Relaxed structures from a DFT study of gaseous RhH2F; name: fluorodihydridorhodium

They can include metastable forms and fragments. An ion may have rearranged or come apart. Learned potentials proposed many of the starting structures.

The neutral form of RhH2F (1 F, 2 H and 1 Rh atoms, singlet), relaxed in ωB97X-D3(BJ):
4
pbc="F F F"
Rh -0.234 -0.581 -0.22
H -0.48 0.726 -0.918
H -0.839 0.168 0.932
F 1.554 -0.313 0.206

The cation of RhH2F (1 F, 2 H and 1 Rh atoms, charge +1, quartet), relaxed in ωB97X-D3(BJ):
4
pbc="F F F"
Rh 0.232 -0.647 0.035
H -1.149 0.647 -0.412
H -1.133 0.694 0.375
F 2.05 -0.694 0.001

The anion of RhH2F (1 F, 2 H and 1 Rh atoms, charge -1, doublet), relaxed in ωB97X-D3(BJ):
4
pbc="F F F"
Rh 0.12 -0.043 0.006
H -0.994 0.659 -0.813
H -1.198 0.133 0.809
F 2.072 -0.749 -0.002
